Relaxed structures from a DFT study of these cases:
- an O vacancy with added H near the interface of amorphous Al2O3 on amorphous SiO2
- an O vacancy near the interface of amorphous Al2O3 on amorphous SiO2

They can include metastable forms and reference structures, such as a clean host or a free molecule. Learned potentials proposed many of the starting structures, and made any amorphous part.

A periodic cell (Al52HO147Si35, charge +2, net moment 1 μB), relaxed in r2SCAN:
235
Lattice="11 0 0 0 11 0 0 0 24.3453" pbc="T T T"
Al 2.439 8.462 0.02
Al 5.409 1.012 0.108
Al 2.597 2.939 0.063
O 2.924 6.408 0.165
Si 7.186 7.491 0.249
O 1.143 1.991 0.33
Si 8.957 5.226 0.354
O 4.248 8.742 0.38
O 4.175 2.22 0.451
Al 6.059 4.9 0.526
O 2.436 10.348 0.561
Al 0.933 0.252 0.727
Al 10.626 2.894 0.711
O 9.518 1.621 0.931
O 7.714 4.389 1.091
O 6.126 6.605 1.173
Al 9.923 7.796 1.23
O 8.163 8.341 1.28
Al 3.853 10.065 1.591
O 5.141 0.254 1.741
O 2.74 3.768 1.696
O 9.537 6.07 1.656
O 1.915 8.072 1.692
Al 2.45 6.396 1.889
O 5.499 4.168 2.022
Al 4.255 2.983 2.118
Al 8.468 1.266 2.212
O 10.99 3.595 2.321
O 0.681 10.918 2.492
O 10.57 8.521 2.637
O 7.502 10.865 2.655
Al 7.488 9.131 2.847
Al 7.15 4.146 2.908
Al 10.41 5.191 2.914
O 1.235 5.606 2.894
Al 5.498 6.804 2.904
Al 1.29 9.252 2.887
O 7.151 2.307 3.018
O 5.907 8.469 3.041
Al 1.619 3.755 3.072
Al 5.977 0.898 3.228
O 3.745 6.476 3.16
O 3.127 9.907 3.181
O 9.639 1.444 3.546
O 4.483 2.075 3.62
O 8.834 4.21 3.72
Al 0.33 1.05 3.827
O 1.722 2.087 3.797
O 6.45 5.617 3.906
O 8.476 8.635 4.218
O 10.101 6.258 4.255
O 2.745 4.137 4.423
Al 10.252 8.008 4.378
O 0.988 8.688 4.573
Al 3.066 5.812 4.743
Al 3.901 10.34 4.688
O 5.616 10.931 4.711
Al 9.039 2.622 4.778
Al 3.171 2.397 4.939
Al 9.107 5.226 5.34
O 0.116 0.121 5.419
O 2.939 0.569 5.547
O 8.244 1.094 5.493
O 10.667 2.83 5.48
O 3.582 8.857 5.632
O 4.426 5.734 5.805
Al 6.218 5.958 5.758
Al 7.994 8.15 5.873
O 8.292 3.694 6.024
O 7.976 6.352 6.016
Al 1.898 8.356 6.002
Al 9.503 0.021 6.133
O 1.997 6.602 6.074
Al 6.635 0.127 6.207
O 6.16 7.766 6.156
O 9.888 8.05 6.2
Al 1.535 0.181 6.535
O 3.554 2.977 6.65
O 8.1 9.905 6.583
O 10.324 5.324 6.665
Al 10.911 3.714 6.939
Al 4.797 8.595 6.857
O 6.562 1.671 7.013
O 6.085 4.646 7.072
O 5.666 10.074 7.237
Al 7.152 3.29 7.251
Al 4.334 4.555 7.257
O 1.646 9.569 7.359
O 1.478 4.127 7.623
Al 9.907 6.834 7.585
O 1.333 1.436 7.737
Al 1.797 5.851 7.747
O 9.858 0.147 7.898
Al 2.569 2.802 8.27
O 3.473 5.791 8.327
O 10.061 2.996 8.377
O 0.51 6.899 8.426
Al 8.649 9.904 8.366
O 4.037 8.779 8.483
O 8.946 8.206 8.552
Al 10.829 1.435 8.73
O 8.825 5.764 8.758
O 7.398 3.416 9.027
O 4.231 3.532 8.975
Al 2.474 9.417 9.009
Al 5.705 9.618 8.998
O 7.349 10.399 9.348
Al 9.026 4.102 9.382
Al 7.895 7.125 9.454
O 6.294 7.937 9.598
O 5.084 0.095 9.759
O 1.773 2.654 9.929
Al 5.809 3.65 9.857
O 2.496 10.863 10.007
Al 3.658 5.33 10.166
O 1.718 5.418 10.212
Al 0.695 6.879 10.219
O 1.904 8.226 10.266
O 10.935 0.749 10.35
O 5.549 5.272 10.408
Al 6.684 0.645 10.556
O 8.353 1.131 10.949
O 9.893 4.122 10.9
Al 1.689 1.188 10.968
O 5.966 2.383 11.097
O 7.798 6.688 11.138
O 3.997 6.889 11.095
O 10.299 7.311 11.124
H 9.489 9.844 11.069
Al 5.872 6.952 11.201
Al 4.085 10.798 11.182
Si 9.646 0.281 11.341
Al 1.44 3.932 11.306
Si 2.912 7.979 11.617
O 3.277 4.094 11.663
O 3.666 9.309 11.934
O 5.833 10.915 11.984
O 3.147 0.974 12.129
Si 9.075 7.054 12.142
O 7.653 3.966 12.174
O 0.939 2.302 12.253
Si 9.234 4.264 12.399
Si 6.476 2.978 12.592
O 0.874 4.894 12.667
O 1.921 7.331 12.691
O 10.17 0.551 12.84
O 6.055 7.777 12.757
O 9.312 5.738 13.034
O 8.612 8.267 13.092
O 5.333 3.905 13.258
Si 3.718 4.036 13.26
Si 10.788 1.962 13.397
O 9.724 3.147 13.419
Si 6.137 0.26 13.546
O 6.89 1.713 13.512
Si 1.625 5.97 13.577
Si 3.288 1.121 13.782
Si 7.117 8.415 13.791
O 3.167 2.712 14.033
O 3.095 5.341 13.99
O 6.961 10.025 14.118
O 4.704 0.508 14.244
O 2.159 0.24 14.499
O 0.697 6.435 14.785
O 0.184 1.762 14.93
O 7.103 7.732 15.249
Si 1.096 0.648 15.668
Si 0.007 6.541 16.233
O 0.262 10.389 16.173
O 9.834 5.444 16.463
O 10.361 8.011 16.461
O 1.883 1.315 16.878
Si 6.91 7.852 16.854
O 5.427 7.314 17.209
O 1.18 6.307 17.303
O 7.127 9.426 17.32
Si 10.707 9.355 17.29
O 8.17 1.195 17.646
O 7.826 6.729 17.574
O 1.785 3.767 17.675
Si 8.874 5.524 17.782
O 3.247 8.377 17.917
O 8.24 4.016 18.002
O 9.471 9.99 18.09
Si 7.986 10.595 18.117
Si 1.931 2.253 18.176
Si 1.915 5.262 18.269
O 3.464 5.736 18.293
Si 4.26 7.159 18.281
O 0.754 9.016 18.453
Si 8.043 2.524 18.639
O 3.36 2.036 18.91
O 9.787 6.071 19.014
Si 2.247 9.037 18.996
O 0.8 1.772 19.263
O 6.566 2.3 19.305
O 2.663 10.55 19.286
O 7.315 10.771 19.6
O 1.163 5.225 19.715
O 4.78 7.33 19.828
O 9.089 2.407 19.905
Si 3.382 0.809 19.97
Si 6.379 0.959 20.217
O 4.876 0.413 20.301
Si 10.722 5.723 20.289
O 2.379 8.147 20.347
Si 0.852 1.395 20.855
Si 3.716 7.553 21.033
O 9.787 4.684 21.096
O 2.438 1.246 21.245
O 0.064 0.064 21.309
Si 9.62 3.12 21.27
O 0.05 6.812 21.407
O 6.67 1.345 21.743
O 0.093 2.562 21.677
O 3.403 6.218 21.872
O 4.343 8.621 22.078
O 9.945 8.944 22.162
O 8.603 2.854 22.509
Si 10.175 10.485 22.545
Si 0.058 7.853 22.615
O 8.753 0.219 22.714
Si 7.801 1.497 22.869
O 1.549 8.389 22.921
O 2.521 4.127 23.213
Si 3.462 5.421 23.26
Si 5.09 9.186 23.349
O 5.111 10.758 23.355
O 6.538 8.471 23.537
O 4.994 4.97 23.573
O 8.027 6.296 23.856
O 10.867 10.487 23.999
O 10.552 7.322 24.072
O 10.103 4.295 24.162
O 7.01 1.628 24.293

A periodic cell (Al52HO147Si35, charge +2, net moment 1 μB), relaxed in r2SCAN:
235
Lattice="11 0 0 0 11 0 0 0 24.3453" pbc="T T T"
Al 2.453 8.377 0.038
Al 5.388 1.01 0.141
Al 2.547 2.932 0.139
O 2.914 6.356 0.188
Si 7.151 7.425 0.262
O 1.102 1.961 0.366
Si 8.931 5.16 0.398
O 4.253 8.691 0.374
O 4.109 2.171 0.524
Al 6.035 4.825 0.573
O 2.445 10.277 0.576
Al 0.959 0.213 0.719
Al 10.568 2.815 0.817
O 7.69 4.357 1.139
O 9.483 1.553 1.162
O 6.089 6.549 1.185
Al 9.869 7.788 1.226
O 8.106 8.3 1.293
O 9.611 6.05 1.617
Al 3.889 10.011 1.603
O 1.87 7.978 1.678
O 5.183 0.201 1.754
O 2.678 3.74 1.772
Al 2.42 6.303 1.928
O 5.48 4.115 2.074
Al 4.208 2.964 2.186
O 10.959 3.548 2.385
Al 8.55 1.265 2.548
O 0.687 10.857 2.464
O 10.519 8.562 2.603
O 7.534 10.846 2.783
Al 5.455 6.774 2.919
Al 7.428 9.105 2.863
Al 1.305 9.181 2.859
Al 7.159 4.112 2.982
Al 10.367 5.164 2.968
O 1.206 5.542 2.961
O 5.827 8.46 2.997
O 7.149 2.28 3.116
Al 1.558 3.693 3.207
O 3.71 6.435 3.189
O 3.121 9.853 3.175
Al 5.979 0.873 3.27
O 4.485 2.007 3.64
O 8.802 4.407 3.661
Al 0.399 0.873 3.864
O 9.668 1.33 3.937
O 1.719 2.005 3.889
O 6.408 5.612 3.933
O 8.398 8.522 4.199
O 10.157 6.294 4.307
Al 10.225 8.032 4.323
O 2.807 4.082 4.443
O 1.028 8.511 4.485
Al 3.939 10.238 4.679
O 5.638 10.814 4.704
Al 3.057 5.771 4.799
Al 3.226 2.345 4.985
Al 9.175 5.158 5.336
Al 9.459 2.359 5.365
O 10.888 3.365 5.355
O 0.387 10.887 5.388
O 3.107 0.529 5.584
O 3.587 8.771 5.624
O 4.439 5.749 5.839
Al 6.259 5.937 5.758
Al 7.941 8.179 5.902
O 8.394 3.608 6.02
O 8.061 6.366 6.012
Al 1.884 8.314 5.97
O 9.934 8.428 6.144
O 2.007 6.577 6.157
O 6.157 7.717 6.21
Al 6.48 0.014 6.295
Al 9.896 10.398 6.348
O 8.031 10.007 6.528
Al 1.709 0.161 6.557
O 9.609 1.19 6.659
O 6.621 1.631 6.701
O 3.574 2.961 6.679
O 10.327 5.451 6.718
Al 4.726 8.452 6.918
Al 0.035 3.9 7.001
O 6.13 4.589 7.008
Al 7.147 3.171 7.16
Al 4.364 4.556 7.27
O 1.69 9.528 7.332
O 5.562 9.959 7.29
O 1.314 1.447 7.671
O 1.588 4.221 7.672
Al 9.813 6.826 7.656
Al 1.852 5.937 7.897
O 10.113 10.452 8.17
Al 10.558 1.289 8.304
Al 2.567 2.801 8.255
O 10.143 3.081 8.336
O 3.572 5.873 8.347
O 8.606 8.065 8.312
Al 8.521 9.803 8.411
O 0.442 6.973 8.461
O 3.945 8.726 8.537
O 8.76 5.702 8.789
O 7.389 3.326 8.956
O 4.269 3.601 8.966
Al 2.383 9.389 9.018
Al 5.58 9.577 9.047
Al 9.02 4.029 9.344
Al 7.695 6.992 9.391
O 7.236 10.341 9.371
O 6.166 7.902 9.617
O 4.995 0.13 9.718
Al 5.847 3.661 9.826
O 1.908 2.719 9.923
O 2.395 10.856 9.979
O 10.833 0.974 10.132
Al 3.716 5.332 10.144
O 1.728 5.463 10.118
Al 0.651 6.897 10.247
O 1.871 8.216 10.307
O 5.611 5.294 10.394
Al 6.604 0.665 10.513
Al 1.57 1.241 10.824
O 8.27 1.198 10.796
O 9.833 4.146 10.882
H 9.491 9.954 10.877
Si 9.617 0.403 11.124
O 5.916 2.414 11.089
O 7.752 6.752 11.12
O 3.979 6.86 11.139
O 10.259 7.38 11.113
Al 3.99 10.841 11.133
Al 1.476 3.959 11.243
Al 5.836 6.969 11.239
Si 2.912 7.986 11.622
O 3.29 4.16 11.655
O 3.688 9.318 11.868
O 5.784 10.935 11.944
O 3.056 0.996 12.077
Si 9.028 7.108 12.112
O 0.898 2.365 12.172
O 7.605 3.996 12.182
Si 9.188 4.307 12.371
O 0.878 4.997 12.549
O 10.115 0.625 12.647
Si 6.438 2.992 12.582
O 1.947 7.403 12.757
O 6.009 7.781 12.79
O 9.273 5.787 12.999
O 8.568 8.316 13.075
Si 10.736 1.992 13.29
O 5.301 3.899 13.289
Si 3.69 4.05 13.254
O 9.718 3.214 13.402
Si 6.087 0.279 13.502
O 6.871 1.716 13.479
Si 1.615 6.004 13.55
Si 3.227 1.137 13.714
Si 7.084 8.447 13.785
O 3.092 2.725 13.99
O 3.052 5.338 14.004
O 6.888 10.046 14.116
O 4.654 0.555 14.188
O 2.132 0.228 14.455
O 0.647 6.412 14.75
O 0.101 1.694 14.821
O 7.095 7.746 15.239
Si 1.046 0.638 15.589
Si 10.978 6.541 16.198
O 0.264 10.366 16.151
O 9.809 5.441 16.444
O 10.323 8.005 16.438
O 1.798 1.359 16.796
Si 6.896 7.871 16.833
O 5.418 7.336 17.216
O 1.156 6.329 17.271
Si 10.696 9.344 17.264
O 7.122 9.444 17.287
O 8.169 1.207 17.605
O 1.758 3.797 17.635
O 7.809 6.749 17.562
Si 8.845 5.531 17.75
O 3.236 8.377 17.925
O 8.189 4.035 17.955
Si 1.891 2.272 18.099
O 9.467 10 18.064
Si 7.984 10.608 18.075
Si 1.895 5.285 18.232
O 3.448 5.741 18.262
Si 4.25 7.159 18.285
O 0.725 8.972 18.441
Si 8.016 2.54 18.584
O 3.323 2.019 18.818
O 9.752 6.065 18.994
Si 2.216 9.021 18.994
O 0.763 1.815 19.201
O 6.537 2.3 19.24
O 2.592 10.549 19.259
O 7.302 10.778 19.551
O 1.15 5.264 19.686
O 9.068 2.462 19.847
O 4.758 7.305 19.836
Si 3.342 0.813 19.898
Si 6.342 0.953 20.145
O 4.839 0.405 20.213
Si 10.711 5.758 20.26
O 2.368 8.141 20.352
Si 0.831 1.448 20.788
O 9.787 4.721 21.086
Si 3.703 7.539 21.051
O 10.991 0.145 21.246
O 2.41 1.275 21.174
Si 9.587 3.155 21.225
O 0.015 6.865 21.368
O 0.068 2.605 21.625
O 6.634 1.341 21.663
O 3.403 6.207 21.905
O 4.332 8.63 22.068
O 9.972 9.02 22.083
O 8.546 2.882 22.429
Si 10.146 10.565 22.513
Si 0.05 7.901 22.585
O 8.716 0.272 22.717
Si 7.726 1.539 22.817
O 1.556 8.356 22.929
O 2.515 4.085 23.244
Si 3.464 5.376 23.283
Si 5.098 9.156 23.353
O 5.154 10.729 23.386
O 6.523 8.391 23.518
O 4.99 4.914 23.596
O 8.025 6.241 23.885
O 10.887 10.553 23.928
O 10.462 7.435 24.017
O 6.915 1.746 24.196
O 10.042 4.18 24.2

A periodic cell (Al52HO147Si35, charge +1), relaxed in r2SCAN:
235
Lattice="11 0 0 0 11 0 0 0 24.3453" pbc="T T T"
Al 2.436 8.481 0.032
Al 5.393 1.024 0.116
Al 2.58 2.954 0.08
O 2.919 6.414 0.171
O 1.129 1.999 0.33
Si 7.188 7.493 0.267
Si 8.952 5.225 0.359
O 4.246 8.752 0.382
O 4.146 2.215 0.467
Al 6.055 4.895 0.547
O 2.442 10.36 0.566
Al 0.935 0.263 0.741
Al 10.595 2.89 0.706
O 9.461 1.64 0.87
O 7.712 4.396 1.1
O 6.125 6.605 1.183
Al 9.923 7.794 1.245
O 8.168 8.343 1.291
Al 3.859 10.073 1.608
O 5.152 0.258 1.745
O 2.738 3.791 1.696
O 9.544 6.069 1.653
O 1.92 8.084 1.699
Al 2.447 6.403 1.9
O 5.5 4.16 2.036
Al 4.244 2.986 2.135
Al 8.514 1.279 2.231
O 10.995 3.618 2.29
O 0.684 10.924 2.498
O 10.575 8.521 2.645
O 7.522 10.876 2.643
Al 7.158 4.14 2.93
Al 10.391 5.181 2.929
O 1.23 5.619 2.907
Al 5.509 6.813 2.923
Al 7.497 9.149 2.861
Al 1.29 9.261 2.9
O 7.16 2.307 3.029
O 5.912 8.483 3.029
Al 1.61 3.764 3.069
Al 5.999 0.9 3.243
O 3.751 6.486 3.158
O 3.13 9.924 3.192
O 9.678 1.497 3.52
O 4.474 2.075 3.626
O 8.838 4.204 3.726
Al 0.32 1.062 3.844
O 1.713 2.101 3.798
O 6.461 5.621 3.914
O 8.482 8.63 4.221
O 10.086 6.251 4.264
O 2.75 4.142 4.407
Al 10.255 7.997 4.39
O 0.995 8.681 4.573
Al 3.072 5.812 4.735
Al 3.913 10.375 4.698
O 5.62 10.96 4.728
Al 9.007 2.545 4.819
Al 3.164 2.407 4.949
Al 9.082 5.196 5.344
O 0.107 0.105 5.42
O 8.236 1.039 5.537
O 10.646 2.8 5.51
O 2.924 0.584 5.553
O 3.588 8.878 5.626
O 4.433 5.714 5.788
Al 6.224 5.953 5.783
Al 7.988 8.16 5.878
O 8.236 3.672 6.017
O 7.985 6.355 6.038
Al 1.913 8.361 5.997
O 2.002 6.604 6.057
O 6.153 7.758 6.133
Al 9.477 10.985 6.128
O 9.904 8.038 6.203
Al 6.624 0.294 6.272
Al 1.518 0.181 6.536
O 8.112 9.86 6.62
O 3.509 3.011 6.655
O 10.309 5.302 6.66
Al 4.821 8.628 6.834
Al 10.893 3.696 6.952
O 6.278 1.745 7.125
O 6.083 4.681 7.124
Al 7.075 3.233 7.24
O 5.702 10.079 7.231
Al 4.33 4.559 7.252
O 1.652 9.565 7.357
O 1.448 4.129 7.646
Al 9.9 6.818 7.574
Al 1.79 5.848 7.716
O 1.33 1.427 7.75
O 9.872 0.114 7.906
Al 2.553 2.809 8.268
O 3.457 5.804 8.309
O 10.057 2.974 8.39
O 0.509 6.883 8.414
Al 8.655 9.877 8.363
O 4.049 8.781 8.465
O 8.972 8.185 8.577
Al 10.813 1.409 8.723
O 8.836 5.749 8.762
O 7.401 3.408 9.028
O 4.191 3.569 9.003
Al 2.487 9.409 8.996
Al 5.72 9.617 8.979
Al 9.016 4.084 9.372
Al 7.9 7.106 9.445
O 7.364 10.379 9.364
O 6.3 7.92 9.588
O 5.084 0.076 9.757
Al 5.811 3.634 9.827
O 1.777 2.646 9.94
O 2.495 10.845 10.011
Al 3.664 5.3 10.136
O 1.724 5.407 10.227
Al 0.7 6.864 10.2
O 1.912 8.211 10.252
O 10.932 0.741 10.356
O 5.559 5.254 10.407
Al 6.683 0.64 10.533
O 9.887 4.11 10.898
O 8.348 1.127 10.958
Al 1.688 1.176 10.96
O 5.959 2.377 11.088
O 7.81 6.678 11.134
O 4.002 6.867 11.077
O 10.324 7.296 11.138
H 9.486 9.835 11.082
Al 5.875 6.934 11.178
Al 4.085 10.779 11.171
Si 9.64 0.272 11.341
Al 1.447 3.922 11.306
Si 2.921 7.959 11.597
O 3.279 4.077 11.673
O 3.672 9.289 11.928
O 5.834 10.908 11.974
O 3.15 0.955 12.128
Si 9.085 7.039 12.134
O 7.651 3.958 12.181
O 0.943 2.284 12.26
Si 9.232 4.252 12.393
Si 6.472 2.968 12.578
O 0.88 4.873 12.679
O 1.941 7.316 12.687
O 6.059 7.763 12.74
O 10.162 0.541 12.843
O 9.315 5.725 13.034
O 8.619 8.25 13.091
O 5.335 3.889 13.265
Si 3.721 4.02 13.26
Si 10.786 1.951 13.392
O 9.726 3.139 13.42
Si 6.14 0.249 13.532
O 6.887 1.705 13.506
Si 1.637 5.958 13.569
Si 3.296 1.106 13.775
Si 7.119 8.404 13.77
O 3.173 2.694 14.039
O 3.1 5.324 14.001
O 6.965 10.013 14.105
O 4.71 0.49 14.242
O 2.168 0.228 14.503
O 0.712 6.439 14.778
O 0.18 1.748 14.928
O 7.093 7.723 15.234
Si 1.106 0.648 15.664
Si 0.023 6.544 16.222
O 0.285 10.388 16.189
O 9.852 5.445 16.458
O 10.373 8.012 16.456
Si 6.917 7.852 16.837
O 1.89 1.333 16.868
O 5.437 7.32 17.217
O 1.195 6.316 17.296
O 7.144 9.428 17.292
Si 10.72 9.35 17.294
O 8.193 1.196 17.628
O 7.836 6.73 17.555
O 1.785 3.778 17.683
Si 8.889 5.531 17.772
O 3.257 8.382 17.925
O 8.252 4.023 17.988
O 9.481 9.985 18.088
Si 7.998 10.595 18.096
Si 1.933 2.261 18.171
Si 1.921 5.274 18.271
O 3.472 5.741 18.296
Si 4.27 7.164 18.289
O 0.759 9 18.463
Si 8.057 2.527 18.621
O 3.362 2.044 18.903
O 9.797 6.091 19.003
Si 2.254 9.038 19.003
O 0.804 1.772 19.254
O 6.575 2.298 19.272
O 2.658 10.558 19.278
O 7.313 10.768 19.57
O 1.167 5.251 19.715
O 4.789 7.331 19.836
O 9.102 2.415 19.884
Si 3.383 0.815 19.962
Si 6.385 0.96 20.192
O 4.879 0.416 20.275
Si 10.723 5.745 20.288
O 2.393 8.155 20.355
Si 0.853 1.408 20.851
Si 3.728 7.559 21.047
O 9.78 4.699 21.073
O 2.44 1.252 21.235
O 0.055 0.089 21.313
Si 9.622 3.134 21.254
O 0.045 6.829 21.411
O 6.687 1.344 21.708
O 0.102 2.591 21.655
O 3.414 6.224 21.882
O 4.363 8.63 22.078
O 9.954 8.966 22.159
O 8.598 2.867 22.477
Si 0.063 7.874 22.623
Si 10.169 10.506 22.555
O 8.742 0.231 22.718
Si 7.792 1.517 22.861
O 1.56 8.399 22.921
O 2.525 4.131 23.213
Si 3.464 5.426 23.276
Si 5.097 9.195 23.361
O 5.117 10.767 23.353
O 4.995 4.975 23.587
O 6.54 8.475 23.553
O 8.031 6.305 23.863
O 10.879 10.502 23.997
O 10.09 4.299 24.144
O 10.559 7.351 24.079
O 6.958 1.693 24.244

A periodic cell (Al52HO147Si35, charge +1), relaxed in r2SCAN:
235
Lattice="11 0 0 0 11 0 0 0 24.3453" pbc="T T T"
Al 2.407 8.377 0.048
Al 5.371 0.998 0.153
Al 2.532 2.921 0.154
O 2.888 6.343 0.207
Si 7.139 7.419 0.273
O 1.086 1.958 0.386
Si 8.928 5.159 0.421
O 4.213 8.681 0.382
O 4.097 2.163 0.542
Al 6.029 4.816 0.593
O 2.406 10.276 0.596
Al 0.915 0.212 0.732
Al 10.553 2.816 0.842
O 9.475 1.546 1.174
O 7.683 4.35 1.158
O 6.08 6.542 1.202
Al 9.864 7.769 1.236
O 8.097 8.296 1.299
Al 3.853 10.007 1.607
O 9.578 6.04 1.662
O 1.85 7.976 1.698
O 5.157 0.185 1.765
O 2.671 3.739 1.782
Al 2.399 6.301 1.945
O 5.472 4.111 2.096
Al 4.198 2.961 2.201
O 10.957 3.55 2.406
Al 8.531 1.261 2.547
O 0.658 10.859 2.485
O 10.495 8.558 2.616
O 7.513 10.839 2.788
Al 5.446 6.765 2.93
Al 7.415 9.099 2.862
Al 1.274 9.183 2.868
Al 7.16 4.102 3.002
Al 10.347 5.151 3.008
O 1.214 5.547 3.017
O 5.817 8.451 3.011
O 7.123 2.267 3.126
Al 1.55 3.693 3.213
O 3.701 6.434 3.195
O 3.097 9.853 3.186
Al 5.96 0.86 3.274
O 4.465 1.995 3.653
O 8.792 4.354 3.704
Al 0.37 0.885 3.876
O 9.636 1.323 3.95
O 1.705 2 3.899
O 6.395 5.611 3.954
O 8.376 8.526 4.209
O 10.126 6.293 4.329
Al 10.201 8.02 4.333
O 2.807 4.07 4.451
O 0.997 8.524 4.499
Al 3.911 10.24 4.687
O 5.613 10.81 4.717
Al 3.02 5.768 4.788
Al 3.204 2.34 4.995
Al 9.137 5.169 5.345
Al 9.422 2.378 5.358
O 10.881 3.334 5.385
O 0.356 10.896 5.405
O 3.082 0.526 5.605
O 3.555 8.774 5.634
O 4.398 5.756 5.85
Al 6.222 5.936 5.77
Al 7.909 8.181 5.901
O 8.029 6.373 6.045
Al 1.853 8.316 5.976
O 8.368 3.616 6.06
O 1.97 6.578 6.158
O 6.124 7.72 6.217
O 9.898 8.428 6.161
Al 6.444 0.016 6.309
Al 9.858 10.408 6.349
O 7.993 10.006 6.541
Al 1.677 0.161 6.57
O 9.562 1.197 6.661
O 6.574 1.631 6.731
O 3.537 2.958 6.698
O 10.293 5.444 6.736
Al 4.693 8.451 6.924
Al 10.993 3.894 7.017
O 6.088 4.589 7.023
Al 7.11 3.172 7.176
Al 4.32 4.561 7.277
O 1.66 9.525 7.345
O 5.527 9.957 7.303
O 1.28 1.44 7.692
O 1.546 4.218 7.692
Al 9.771 6.824 7.657
Al 1.807 5.937 7.885
O 10.076 10.458 8.174
Al 10.517 1.288 8.306
Al 2.526 2.801 8.269
O 8.584 8.068 8.345
O 10.108 3.076 8.36
O 3.522 5.872 8.36
Al 8.487 9.803 8.415
O 0.405 6.968 8.472
O 3.914 8.718 8.548
O 8.722 5.701 8.807
O 7.349 3.327 8.975
O 4.227 3.605 8.985
Al 2.35 9.38 9.028
Al 5.547 9.57 9.058
Al 8.983 4.028 9.356
Al 7.668 6.993 9.413
O 7.201 10.341 9.379
O 6.136 7.9 9.638
O 4.956 0.117 9.736
Al 5.806 3.659 9.84
O 1.873 2.713 9.941
O 2.358 10.844 9.996
O 10.794 0.966 10.142
Al 3.669 5.325 10.154
O 1.688 5.455 10.153
Al 0.615 6.887 10.256
O 1.834 8.209 10.318
O 5.57 5.289 10.414
Al 6.564 0.657 10.527
Al 1.531 1.232 10.834
O 8.23 1.189 10.817
O 9.791 4.138 10.898
H 9.45 9.945 10.879
Si 9.579 0.393 11.133
O 5.877 2.407 11.103
O 7.717 6.742 11.139
O 10.226 7.366 11.134
O 3.942 6.856 11.15
Al 3.949 10.826 11.15
Al 1.44 3.951 11.268
Al 5.798 6.96 11.255
Si 2.868 7.974 11.636
O 3.256 4.15 11.673
O 3.64 9.308 11.894
O 5.745 10.923 11.958
O 3.021 0.987 12.092
Si 8.994 7.095 12.132
O 0.859 2.345 12.186
O 7.565 3.988 12.2
Si 9.15 4.293 12.388
Si 6.399 2.981 12.597
O 0.84 4.958 12.593
O 10.079 0.605 12.658
O 1.901 7.379 12.761
O 5.973 7.769 12.809
O 9.236 5.772 13.018
O 8.532 8.302 13.094
Si 10.698 1.973 13.304
O 5.263 3.885 13.308
Si 3.652 4.042 13.272
O 9.672 3.189 13.412
Si 6.048 0.266 13.517
O 6.833 1.704 13.492
Si 1.573 5.984 13.572
Si 3.188 1.128 13.73
Si 7.048 8.432 13.809
O 3.054 2.716 14.006
O 3.022 5.333 14.022
O 6.849 10.034 14.129
O 4.615 0.545 14.202
O 2.093 0.219 14.47
O 0.06 1.676 14.834
O 0.616 6.408 14.773
O 7.062 7.736 15.262
Si 1.008 0.626 15.611
Si 10.95 6.527 16.226
O 0.228 10.354 16.172
O 9.78 5.429 16.465
O 10.299 7.994 16.46
O 1.766 1.354 16.807
Si 6.865 7.852 16.862
O 5.385 7.312 17.227
O 1.133 6.308 17.289
Si 10.664 9.331 17.292
O 7.087 9.428 17.311
O 8.142 1.193 17.63
O 7.78 6.73 17.581
O 1.719 3.776 17.663
Si 8.825 5.522 17.783
O 3.203 8.355 17.936
O 8.178 4.02 17.989
Si 1.852 2.25 18.128
O 9.433 9.984 18.086
Si 7.951 10.595 18.102
Si 1.861 5.264 18.262
O 3.416 5.719 18.284
Si 4.216 7.139 18.297
O 0.7 8.965 18.46
Si 7.996 2.524 18.621
O 3.289 2.001 18.834
O 9.744 6.074 19.007
Si 2.192 9.003 19.011
O 0.731 1.771 19.22
O 6.511 2.291 19.262
O 2.584 10.527 19.273
O 7.265 10.765 19.574
O 1.115 5.24 19.711
O 4.732 7.287 19.847
Si 3.313 0.798 19.922
O 9.041 2.427 19.882
O 4.812 0.407 20.242
Si 6.318 0.95 20.176
Si 10.674 5.739 20.292
O 2.344 8.119 20.364
Si 0.791 1.415 20.819
O 9.731 4.705 21.093
Si 3.68 7.526 21.064
O 2.379 1.256 21.192
O 10.98 0.1 21.268
Si 9.568 3.138 21.254
O 0 6.834 21.4
O 0.053 2.596 21.634
O 6.615 1.326 21.694
O 3.393 6.195 21.925
O 4.317 8.621 22.071
O 9.922 8.977 22.135
O 8.537 2.863 22.468
Si 10.12 10.52 22.528
Si 0.018 7.877 22.615
O 8.696 0.247 22.732
Si 7.718 1.519 22.84
O 1.529 8.356 22.934
O 2.51 4.07 23.257
Si 3.448 5.367 23.306
Si 5.066 9.144 23.367
O 5.115 10.716 23.405
O 6.492 8.381 23.538
O 4.976 4.912 23.623
O 8.014 6.234 23.904
O 10.857 10.529 23.951
O 10.49 7.365 24.061
O 6.902 1.722 24.222
O 10.042 4.186 24.227
